Relaxed structures: I-42m Cu2HgSiTe4(001) on Fd-3m Si(100)

2 cells of Cu2HgSiTe4(001) on 5 of Si(100), with [110] along [01-3]; the film is strained by −0.8% and −0.8% in the plane and +1.1% along its normal. The learned potential PET-MAD placed the film on the substrate, for up to three pairs of terminations. DFT then relaxed up to 6 Å on each side of the interface, with the rest of the substrate held and the rest of the film rigid, and the same atoms of each slab alone.

The interface (16 Cu, 10 H, 8 Hg, 93 Si and 32 Te atoms), relaxed in r2SCAN+rVV10:
159
Lattice="3.8403 7.6806 0 -7.6806 3.8403 0 0 0 60.48" pbc="T T F"
H -1.918 1.659 7.077
H -5.758 5.5 7.077
H -1.918 5.5 7.077
H 1.923 5.5 7.077
H -1.918 9.34 7.077
H -5.766 3.691 8.227
H -1.926 3.691 8.227
H -5.766 7.531 8.227
H -1.926 7.531 8.227
H 1.915 7.531 8.227
Si -1.921 2.223 8.451
Si -5.761 6.063 8.451
Si -1.92 6.063 8.451
Si 1.92 6.063 8.451
Si -1.921 9.904 8.451
Si -0.001 1.895 9.742
Si -3.842 5.736 9.742
Si -0.001 5.736 9.742
Si -3.842 9.576 9.742
Si -0.001 9.576 9.742
Si -3.84 3.818 11.099
Si 0 3.818 11.099
Si -3.84 7.658 11.099
Si 0 7.658 11.099
Si -3.84 11.498 11.099
Si -5.761 3.842 12.455
Si -1.921 3.842 12.455
Si 1.92 3.842 12.455
Si -1.921 7.683 12.455
Si 1.92 7.683 12.455
Si -1.92 1.92 13.809
Si -5.76 5.76 13.809
Si -1.92 5.76 13.809
Si 1.92 5.76 13.809
Si -1.92 9.601 13.809
Si -3.84 1.92 15.167
Si 0 1.92 15.167
Si -3.84 5.76 15.167
Si 0 5.76 15.167
Si -3.84 9.601 15.167
Si 0 0 16.525
Si -3.84 3.84 16.525
Si 0 3.84 16.525
Si -3.84 7.681 16.525
Si 0 7.681 16.525
Si -5.76 3.84 17.883
Si -1.92 3.84 17.883
Si 1.92 3.84 17.883
Si -1.92 7.681 17.883
Si 1.92 7.681 17.883
Si -1.92 1.92 19.24
Si -5.76 5.76 19.24
Si -1.92 5.76 19.24
Si 1.92 5.76 19.24
Si -1.92 9.601 19.24
Si -3.84 1.92 20.598
Si 0 1.92 20.598
Si -3.84 5.76 20.598
Si 0 5.76 20.598
Si -3.84 9.601 20.598
Si 0 0 21.956
Si -3.84 3.84 21.956
Si 0 3.84 21.956
Si -3.84 7.681 21.956
Si 0 7.681 21.956
Si -5.76 3.84 23.314
Si -1.92 3.84 23.314
Si 1.92 3.84 23.314
Si -1.92 7.681 23.314
Si 1.92 7.681 23.314
Si -1.92 1.92 24.671
Si -5.76 5.76 24.671
Si -1.92 5.76 24.671
Si 1.92 5.76 24.671
Si -1.92 9.601 24.671
Si 0.009 1.804 26.03
Si -3.838 1.958 26.001
Si 0.008 5.707 26.02
Si -3.838 5.851 26.046
Si -3.845 9.62 26.061
Si 0.078 3.712 27.322
Si -3.869 3.912 27.334
Si 0.017 7.685 27.288
Si -3.843 7.767 27.488
Si -3.832 11.465 27.53
Si -1.878 3.802 28.569
Si -1.82 7.84 28.726
Si -5.684 3.884 28.842
Si 1.819 7.676 28.816
Si 1.89 3.808 28.857
Si -1.437 5.769 29.697
Si -2.553 1.99 29.941
Si 1.005 5.738 29.96
Si -1.103 9.678 30.081
Si -5.679 5.758 30.305
Te -3.338 5.244 31.389
Cu 0.567 2.628 31.944
Te -3.36 8.698 32.067
Cu -5.457 2.775 32.208
Te -1.73 1.611 32.343
Te 0.462 5.293 32.435
Si -3.624 2.96 33.559
Hg -6.284 4.545 33.783
Si -5.14 8.836 33.875
Hg -1.854 7.026 33.958
Te -2.519 4.625 35.297
Te -6.103 6.947 35.346
Te -0.367 8.902 35.43
Te 3.313 6.757 35.466
Cu -0.482 3.886 36.753
Cu -4.322 5.809 36.755
Cu 1.438 7.729 36.755
Cu -2.402 9.647 36.753
Te -1.285 1.896 38.126
Te -5.452 3.968 38.122
Te 0.308 5.888 38.122
Te -3.205 7.657 38.126
Si 0.471 1.007 39.734
Hg -3.374 2.925 39.738
Hg 2.386 4.846 39.738
Si -1.449 6.767 39.734
Te 1.359 2.758 41.349
Te -2.327 5.007 41.345
Te 3.433 6.927 41.345
Te -0.561 8.518 41.349
Cu -0.482 3.889 42.718
Cu -4.322 5.807 42.716
Cu 1.438 7.727 42.716
Cu -2.402 9.649 42.718
Te -1.612 2.048 44.084
Te -5.126 3.816 44.089
Te 0.635 5.737 44.089
Te -3.532 7.808 44.084
Hg 0.466 1.005 45.7
Si -3.37 2.927 45.697
Si 2.391 4.847 45.697
Hg -1.454 6.766 45.7
Te 1.513 3.087 47.308
Te -2.482 4.678 47.312
Te 3.279 6.598 47.312
Te -0.407 8.848 47.308
Cu -0.482 3.886 48.678
Cu -4.322 5.809 48.68
Cu 1.438 7.729 48.68
Cu -2.402 9.647 48.678
Te -1.315 1.892 50.048
Te -5.413 3.967 50.046
Te 0.348 5.887 50.046
Te -3.236 7.652 50.048
Si 0.473 1.004 51.615
Si -1.447 6.765 51.615
Hg -3.367 2.922 51.782
Hg 2.394 4.843 51.782
Te 1.093 2.801 53.291
Te -2.059 4.962 53.29
Cu -4.325 5.792 53.331
Cu 1.435 7.713 53.331
Te -0.827 8.562 53.291
Te -3.979 10.722 53.29

The strained slab of I-42m Cu2HgSiTe4(001) alone (16 Cu, 8 Hg, 8 Si and 32 Te atoms), relaxed in r2SCAN+rVV10:
64
Lattice="3.8403 7.6806 0 -7.6806 3.8403 0 0 0 34.56" pbc="T T F"
Cu -0.29 3.895 6.646
Cu -2.21 9.655 6.645
Te -1.553 1.849 6.689
Te -4.74 3.989 6.687
Te 1.02 5.909 6.688
Te -3.473 7.61 6.688
Hg -6.997 4.814 8.253
Hg -1.237 6.734 8.253
Si -3.157 2.904 8.362
Si -5.076 8.664 8.362
Te -5.981 6.885 9.948
Te -0.22 8.805 9.948
Te -2.256 4.679 9.954
Te -4.176 10.44 9.954
Cu -0.276 3.862 11.312
Cu -4.116 5.784 11.314
Cu 1.644 7.704 11.314
Cu -2.196 9.622 11.312
Te -1.08 1.871 12.685
Te -5.247 3.943 12.681
Te 0.514 5.864 12.681
Te -3 7.632 12.685
Hg -3.169 2.901 14.297
Si -7.004 4.822 14.293
Si -1.244 6.742 14.293
Hg -5.089 8.661 14.297
Te -2.121 4.983 15.904
Te -6.116 6.573 15.908
Te -0.356 8.494 15.908
Te -4.042 10.743 15.904
Cu -0.276 3.864 17.277
Cu -4.116 5.782 17.275
Cu 1.644 7.702 17.275
Cu -2.196 9.624 17.277
Te -1.407 2.023 18.643
Te -4.92 3.792 18.648
Te 0.841 5.712 18.648
Te -3.327 7.784 18.643
Si -3.164 2.902 20.256
Hg -7.009 4.821 20.259
Hg -1.249 6.741 20.259
Si -5.084 8.662 20.256
Te -2.276 4.653 21.871
Te -5.962 6.903 21.867
Te -0.201 8.823 21.867
Te -4.196 10.414 21.871
Cu -0.276 3.862 23.238
Cu -4.116 5.784 23.239
Cu 1.644 7.704 23.239
Cu -2.196 9.622 23.238
Te -1.11 1.867 24.607
Te -5.207 3.942 24.605
Te 0.553 5.862 24.605
Te -3.03 7.628 24.607
Si -7.002 4.82 26.174
Si -1.241 6.74 26.174
Hg -3.161 2.898 26.341
Hg -5.081 8.658 26.341
Te 1.298 2.776 27.85
Te -1.853 4.937 27.849
Te -0.622 8.537 27.85
Te -3.773 10.698 27.849
Cu -4.12 5.768 27.89
Cu 1.64 7.688 27.89
